Relaxed surfaces of CuNi2Zn (Pmma)

Miller indices refer to the conventional cell with roughly a = 5.0 Å, b = 3.6 Å, c = 5.0 Å. A slab's termination, or an adsorbate's site, needn't be the most stable one. Unless it was free, the lattice is the bulk crystal's, which may come from another functional.

A (210) slab (10 Cu, 20 Ni and 10 Zn atoms, net moment 4.1 μB), relaxed in RPBE:
40
Lattice="5.1215 0 0 0 8.9951 0 0 0 22.5485" pbc="T T F"
Zn 1.296 0.745 6.991
Zn 3.826 5.243 6.991
Cu 5.121 3 7.056
Cu 0.001 7.497 7.056
Ni 3.817 0.752 7.163
Ni 2.573 2.969 7.167
Ni 1.304 5.25 7.163
Ni 2.548 7.467 7.167
Cu 0.003 1.54 9.175
Ni 2.545 1.522 9.183
Zn 1.307 3.776 9.199
Ni 3.84 3.797 9.172
Ni 2.576 6.019 9.183
Cu 5.119 6.037 9.175
Ni 1.281 8.294 9.172
Zn 3.815 8.274 9.199
Cu 0 0.074 11.274
Ni 2.561 0.074 11.274
Ni 1.285 2.323 11.274
Zn 3.803 2.323 11.274
Cu 0 4.571 11.274
Ni 2.561 4.571 11.274
Zn 1.318 6.82 11.274
Ni 3.836 6.82 11.274
Zn 1.307 0.869 13.349
Zn 3.815 5.366 13.349
Ni 3.84 0.849 13.377
Cu 0.003 3.105 13.373
Ni 2.545 3.123 13.366
Ni 1.281 5.346 13.377
Ni 2.576 7.621 13.366
Cu 5.119 7.603 13.373
Ni 2.573 1.676 15.381
Ni 3.817 3.893 15.385
Ni 2.548 6.173 15.381
Ni 1.304 8.39 15.385
Cu 5.121 1.646 15.493
Cu 0.001 6.143 15.493
Zn 1.296 3.9 15.557
Zn 3.826 8.397 15.557

A (210) slab with C added as an adsorbate (1 C, 20 Cu, 40 Ni and 20 Zn atoms, net moment 5.4 μB), relaxed in RPBE with the first 48 atoms held:
81
Lattice="-10.2429 0 0 -5.1215 -8.9951 0 0 0 22.5485" pbc="T T F"
Zn -14.069 -8.25 5.741
Zn -8.947 -8.25 5.741
Zn -11.539 -3.752 5.741
Zn -6.417 -3.752 5.741
Cu -10.244 -5.995 5.806
Cu -5.122 -5.995 5.806
Cu -10.242 -1.498 5.806
Cu -5.121 -1.498 5.806
Ni -11.547 -8.243 5.913
Ni -6.425 -8.243 5.913
Ni -12.791 -6.026 5.917
Ni -7.67 -6.026 5.917
Ni -8.939 -3.745 5.913
Ni -3.817 -3.745 5.913
Ni -7.695 -1.528 5.917
Ni -2.573 -1.528 5.917
Ni -12.819 -7.473 7.933
Cu -10.24 -7.455 7.925
Ni -7.698 -7.473 7.933
Cu -5.119 -7.455 7.925
Ni -11.524 -5.199 7.922
Zn -8.936 -5.219 7.949
Ni -6.403 -5.199 7.922
Zn -3.815 -5.219 7.949
Cu -10.245 -2.958 7.925
Ni -7.667 -2.976 7.933
Cu -5.124 -2.958 7.925
Ni -2.545 -2.976 7.933
Ni -8.962 -0.701 7.922
Zn -6.428 -0.721 7.949
Ni -3.84 -0.701 7.922
Zn -1.307 -0.721 7.949
Ni -12.804 -8.921 10.024
Cu -10.243 -8.921 10.024
Ni -7.682 -8.921 10.024
Cu -5.121 -8.921 10.024
Zn -11.561 -6.673 10.024
Ni -8.958 -6.673 10.024
Zn -6.44 -6.673 10.024
Ni -3.836 -6.673 10.024
Cu -10.243 -4.424 10.024
Ni -7.682 -4.424 10.024
Cu -5.121 -4.424 10.024
Ni -2.561 -4.424 10.024
Zn -8.925 -2.175 10.024
Ni -6.407 -2.175 10.024
Zn -3.803 -2.175 10.024
Ni -1.285 -2.175 10.024
Zn -14.058 -8.13 12.094
Ni -11.519 -8.138 12.131
Zn -8.932 -8.121 12.092
Ni -6.398 -8.145 12.111
Ni -12.816 -5.868 12.126
Cu -10.24 -5.884 12.121
Ni -7.699 -5.869 12.103
Cu -5.116 -5.889 12.116
Zn -11.571 -3.634 12.096
Ni -8.983 -3.64 12.139
Zn -6.442 -3.628 12.094
Ni -3.849 -3.644 12.145
Cu -10.255 -1.412 12.135
Ni -7.671 -1.374 12.116
Cu -5.125 -1.39 12.124
Ni -2.547 -1.369 12.111
Ni -12.805 -7.366 14.134
Ni -7.667 -7.316 14.119
Ni -6.408 -5.097 14.127
Ni -7.708 -2.813 14.127
Ni -8.953 -0.618 14.129
Ni -3.856 -0.569 14.135
Cu -10.238 -7.378 14.247
Cu -5.123 -7.348 14.241
Ni -11.515 -5.201 14.209
Cu -5.165 -2.839 14.243
Ni -2.66 -2.751 14.191
Zn -8.901 -5.114 14.286
Zn -3.842 -5.118 14.3
Cu -10.241 -2.856 14.344
Zn -6.435 -0.602 14.324
Zn -1.31 -0.552 14.271
C -11.808 -3.741 15.105

A (210) slab with C added as an adsorbate (1 C, 20 Cu, 40 Ni and 20 Zn atoms, net moment 4.9 μB), relaxed in RPBE with the first 48 atoms held:
81
Lattice="-10.2429 0 0 -5.1215 -8.9951 0 0 0 22.5485" pbc="T T F"
Zn -14.069 -8.25 5.741
Zn -8.947 -8.25 5.741
Zn -11.539 -3.752 5.741
Zn -6.417 -3.752 5.741
Cu -10.244 -5.995 5.806
Cu -5.122 -5.995 5.806
Cu -10.242 -1.498 5.806
Cu -5.121 -1.498 5.806
Ni -11.547 -8.243 5.913
Ni -6.425 -8.243 5.913
Ni -12.791 -6.026 5.917
Ni -7.67 -6.026 5.917
Ni -8.939 -3.745 5.913
Ni -3.817 -3.745 5.913
Ni -7.695 -1.528 5.917
Ni -2.573 -1.528 5.917
Ni -12.819 -7.473 7.933
Cu -10.24 -7.455 7.925
Ni -7.698 -7.473 7.933
Cu -5.119 -7.455 7.925
Ni -11.524 -5.199 7.922
Zn -8.936 -5.219 7.949
Ni -6.403 -5.199 7.922
Zn -3.815 -5.219 7.949
Cu -10.245 -2.958 7.925
Ni -7.667 -2.976 7.933
Cu -5.124 -2.958 7.925
Ni -2.545 -2.976 7.933
Ni -8.962 -0.701 7.922
Zn -6.428 -0.721 7.949
Ni -3.84 -0.701 7.922
Zn -1.307 -0.721 7.949
Ni -12.804 -8.921 10.024
Cu -10.243 -8.921 10.024
Ni -7.682 -8.921 10.024
Cu -5.121 -8.921 10.024
Zn -11.561 -6.673 10.024
Ni -8.958 -6.673 10.024
Zn -6.44 -6.673 10.024
Ni -3.836 -6.673 10.024
Cu -10.243 -4.424 10.024
Ni -7.682 -4.424 10.024
Cu -5.121 -4.424 10.024
Ni -2.561 -4.424 10.024
Zn -8.925 -2.175 10.024
Ni -6.407 -2.175 10.024
Zn -3.803 -2.175 10.024
Ni -1.285 -2.175 10.024
Zn -14.031 -8.139 12.105
Ni -11.521 -8.15 12.122
Zn -8.963 -8.146 12.112
Ni -12.809 -5.873 12.124
Cu -10.251 -5.893 12.132
Ni -7.74 -5.858 12.109
Cu -5.059 -5.858 12.105
Ni -8.969 -3.655 12.146
Zn -11.556 -3.624 12.104
Zn -6.435 -3.6 12.102
Ni -3.844 -3.641 12.134
Cu -10.25 -1.387 12.137
Ni -7.67 -1.374 12.112
Cu -5.13 -1.393 12.116
Ni -2.544 -1.364 12.127
Ni -6.397 -8.132 12.163
C -6.521 -6.626 13.299
Ni -12.784 -7.313 14.142
Ni -11.538 -5.098 14.147
Ni -7.716 -2.818 14.136
Ni -2.573 -2.832 14.145
Ni -3.849 -0.647 14.146
Ni -6.407 -5.035 14.203
Ni -8.95 -0.616 14.152
Cu -10.287 -7.356 14.262
Ni -7.792 -7.435 14.305
Cu -10.249 -2.857 14.261
Cu -5.123 -2.847 14.253
Zn -6.435 -0.605 14.316
Cu -5.024 -7.404 14.36
Zn -8.978 -5.082 14.375
Zn -3.789 -5.075 14.363
Zn -1.308 -0.656 14.383

A (210) slab with O added as an adsorbate (20 Cu, 40 Ni, 1 O and 20 Zn atoms, net moment 6.6 μB), relaxed in RPBE with the first 48 atoms held:
81
Lattice="-10.2429 0 0 -5.1215 -8.9951 0 0 0 22.5485" pbc="T T F"
Zn -14.069 -8.25 5.741
Zn -8.947 -8.25 5.741
Zn -11.539 -3.752 5.741
Zn -6.417 -3.752 5.741
Cu -10.244 -5.995 5.806
Cu -5.122 -5.995 5.806
Cu -10.242 -1.498 5.806
Cu -5.121 -1.498 5.806
Ni -11.547 -8.243 5.913
Ni -6.425 -8.243 5.913
Ni -12.791 -6.026 5.917
Ni -7.67 -6.026 5.917
Ni -8.939 -3.745 5.913
Ni -3.817 -3.745 5.913
Ni -7.695 -1.528 5.917
Ni -2.573 -1.528 5.917
Ni -12.819 -7.473 7.933
Cu -10.24 -7.455 7.925
Ni -7.698 -7.473 7.933
Cu -5.119 -7.455 7.925
Ni -11.524 -5.199 7.922
Zn -8.936 -5.219 7.949
Ni -6.403 -5.199 7.922
Zn -3.815 -5.219 7.949
Cu -10.245 -2.958 7.925
Ni -7.667 -2.976 7.933
Cu -5.124 -2.958 7.925
Ni -2.545 -2.976 7.933
Ni -8.962 -0.701 7.922
Zn -6.428 -0.721 7.949
Ni -3.84 -0.701 7.922
Zn -1.307 -0.721 7.949
Ni -12.804 -8.921 10.024
Cu -10.243 -8.921 10.024
Ni -7.682 -8.921 10.024
Cu -5.121 -8.921 10.024
Zn -11.561 -6.673 10.024
Ni -8.958 -6.673 10.024
Zn -6.44 -6.673 10.024
Ni -3.836 -6.673 10.024
Cu -10.243 -4.424 10.024
Ni -7.682 -4.424 10.024
Cu -5.121 -4.424 10.024
Ni -2.561 -4.424 10.024
Zn -8.925 -2.175 10.024
Ni -6.407 -2.175 10.024
Zn -3.803 -2.175 10.024
Ni -1.285 -2.175 10.024
Ni -11.523 -8.154 12.113
Zn -14.067 -8.117 12.118
Zn -8.925 -8.12 12.109
Ni -6.406 -8.131 12.142
Ni -12.819 -5.877 12.108
Cu -10.241 -5.896 12.105
Ni -7.688 -5.879 12.12
Cu -5.127 -5.886 12.149
Zn -11.548 -3.63 12.097
Ni -8.957 -3.639 12.113
Zn -6.429 -3.638 12.108
Ni -3.843 -3.645 12.119
Cu -10.24 -1.388 12.115
Ni -7.659 -1.369 12.103
Cu -5.122 -1.392 12.116
Ni -2.544 -1.374 12.105
Ni -12.764 -7.325 14.128
Ni -11.52 -5.105 14.133
Ni -7.683 -2.806 14.117
Ni -2.563 -2.828 14.124
Ni -8.92 -0.61 14.129
Ni -3.817 -0.608 14.122
Cu -10.235 -7.36 14.226
Zn -8.992 -5.059 14.237
Ni -6.422 -5.083 14.238
Cu -5.117 -2.854 14.233
Cu -10.231 -2.845 14.246
Ni -7.669 -7.366 14.257
Zn -3.755 -5.065 14.275
Zn -1.285 -0.658 14.276
Zn -6.403 -0.6 14.302
Cu -5.047 -7.389 14.356
O -6.492 -6.513 15.357

A (210) slab with O added as an adsorbate (20 Cu, 40 Ni, 1 O and 20 Zn atoms, net moment 8 μB), relaxed in RPBE with the first 48 atoms held:
81
Lattice="-10.2429 0 0 -5.1215 -8.9951 0 0 0 22.5485" pbc="T T F"
Zn -14.069 -8.25 5.741
Zn -8.947 -8.25 5.741
Zn -11.539 -3.752 5.741
Zn -6.417 -3.752 5.741
Cu -10.244 -5.995 5.806
Cu -5.122 -5.995 5.806
Cu -10.242 -1.498 5.806
Cu -5.121 -1.498 5.806
Ni -11.547 -8.243 5.913
Ni -6.425 -8.243 5.913
Ni -12.791 -6.026 5.917
Ni -7.67 -6.026 5.917
Ni -8.939 -3.745 5.913
Ni -3.817 -3.745 5.913
Ni -7.695 -1.528 5.917
Ni -2.573 -1.528 5.917
Ni -12.819 -7.473 7.933
Cu -10.24 -7.455 7.925
Ni -7.698 -7.473 7.933
Cu -5.119 -7.455 7.925
Ni -11.524 -5.199 7.922
Zn -8.936 -5.219 7.949
Ni -6.403 -5.199 7.922
Zn -3.815 -5.219 7.949
Cu -10.245 -2.958 7.925
Ni -7.667 -2.976 7.933
Cu -5.124 -2.958 7.925
Ni -2.545 -2.976 7.933
Ni -8.962 -0.701 7.922
Zn -6.428 -0.721 7.949
Ni -3.84 -0.701 7.922
Zn -1.307 -0.721 7.949
Ni -12.804 -8.921 10.024
Cu -10.243 -8.921 10.024
Ni -7.682 -8.921 10.024
Cu -5.121 -8.921 10.024
Zn -11.561 -6.673 10.024
Ni -8.958 -6.673 10.024
Zn -6.44 -6.673 10.024
Ni -3.836 -6.673 10.024
Cu -10.243 -4.424 10.024
Ni -7.682 -4.424 10.024
Cu -5.121 -4.424 10.024
Ni -2.561 -4.424 10.024
Zn -8.925 -2.175 10.024
Ni -6.407 -2.175 10.024
Zn -3.803 -2.175 10.024
Ni -1.285 -2.175 10.024
Zn -14.052 -8.13 12.123
Ni -11.534 -8.134 12.146
Zn -8.94 -8.127 12.091
Ni -6.398 -8.129 12.142
Ni -12.81 -5.883 12.129
Cu -10.238 -5.888 12.119
Ni -7.7 -5.869 12.11
Cu -5.114 -5.909 12.143
Ni -3.842 -3.652 12.103
Zn -11.55 -3.625 12.096
Ni -8.965 -3.646 12.124
Zn -6.429 -3.629 12.092
Cu -10.229 -1.381 12.147
Ni -7.679 -1.373 12.129
Cu -5.124 -1.394 12.101
Ni -2.54 -1.371 12.097
Ni -7.696 -7.304 14.122
Ni -11.541 -5.102 14.125
Ni -6.451 -5.104 14.122
Ni -7.708 -2.843 14.121
Ni -2.58 -2.818 14.118
Ni -3.838 -0.598 14.121
Cu -10.25 -7.336 14.233
Cu -10.245 -2.853 14.237
Cu -5.128 -2.857 14.233
Ni -12.785 -7.297 14.26
Zn -8.962 -5.089 14.333
Zn -3.83 -5.04 14.26
Ni -8.937 -0.617 14.264
Zn -6.374 -0.637 14.258
Zn -1.354 -0.615 14.27
Cu -5.194 -7.327 14.363
O -13.978 -8.147 15.374

A (210) slab with O added as an adsorbate (20 Cu, 40 Ni, 1 O and 20 Zn atoms, net moment 7 μB), relaxed in RPBE with the first 48 atoms held:
81
Lattice="-10.2429 0 0 -5.1215 -8.9951 0 0 0 22.5485" pbc="T T F"
Zn -14.069 -8.25 5.741
Zn -8.947 -8.25 5.741
Zn -11.539 -3.752 5.741
Zn -6.417 -3.752 5.741
Cu -10.244 -5.995 5.806
Cu -5.122 -5.995 5.806
Cu -10.242 -1.498 5.806
Cu -5.121 -1.498 5.806
Ni -11.547 -8.243 5.913
Ni -6.425 -8.243 5.913
Ni -12.791 -6.026 5.917
Ni -7.67 -6.026 5.917
Ni -8.939 -3.745 5.913
Ni -3.817 -3.745 5.913
Ni -7.695 -1.528 5.917
Ni -2.573 -1.528 5.917
Ni -12.819 -7.473 7.933
Cu -10.24 -7.455 7.925
Ni -7.698 -7.473 7.933
Cu -5.119 -7.455 7.925
Ni -11.524 -5.199 7.922
Zn -8.936 -5.219 7.949
Ni -6.403 -5.199 7.922
Zn -3.815 -5.219 7.949
Cu -10.245 -2.958 7.925
Ni -7.667 -2.976 7.933
Cu -5.124 -2.958 7.925
Ni -2.545 -2.976 7.933
Ni -8.962 -0.701 7.922
Zn -6.428 -0.721 7.949
Ni -3.84 -0.701 7.922
Zn -1.307 -0.721 7.949
Ni -12.804 -8.921 10.024
Cu -10.243 -8.921 10.024
Ni -7.682 -8.921 10.024
Cu -5.121 -8.921 10.024
Zn -11.561 -6.673 10.024
Ni -8.958 -6.673 10.024
Zn -6.44 -6.673 10.024
Ni -3.836 -6.673 10.024
Cu -10.243 -4.424 10.024
Ni -7.682 -4.424 10.024
Cu -5.121 -4.424 10.024
Ni -2.561 -4.424 10.024
Zn -8.925 -2.175 10.024
Ni -6.407 -2.175 10.024
Zn -3.803 -2.175 10.024
Ni -1.285 -2.175 10.024
Zn -14.05 -8.119 12.091
Ni -11.514 -8.149 12.136
Zn -8.928 -8.138 12.116
Ni -6.4 -8.149 12.138
Ni -12.821 -5.873 12.113
Cu -10.241 -5.889 12.119
Ni -7.704 -5.867 12.1
Cu -5.12 -5.882 12.114
Zn -11.557 -3.62 12.109
Ni -8.965 -3.649 12.111
Zn -6.433 -3.626 12.092
Ni -3.828 -3.641 12.144
Cu -10.254 -1.387 12.13
Ni -7.665 -1.373 12.105
Cu -5.116 -1.379 12.143
Ni -2.553 -1.384 12.1
Ni -12.794 -7.317 14.132
Ni -7.67 -7.259 14.116
Ni -11.554 -5.102 14.126
Ni -6.432 -5.101 14.125
Ni -7.706 -2.804 14.123
Ni -8.925 -0.586 14.121
Cu -10.248 -7.338 14.238
Cu -5.11 -7.32 14.238
Cu -10.216 -2.868 14.213
Cu -5.183 -2.888 14.233
Ni -2.585 -2.889 14.245
Ni -3.879 -0.585 14.243
Zn -8.955 -5.085 14.303
Zn -3.835 -5.11 14.311
Zn -6.434 -0.588 14.319
Zn -1.209 -0.523 14.348
O -2.702 -1.439 15.355
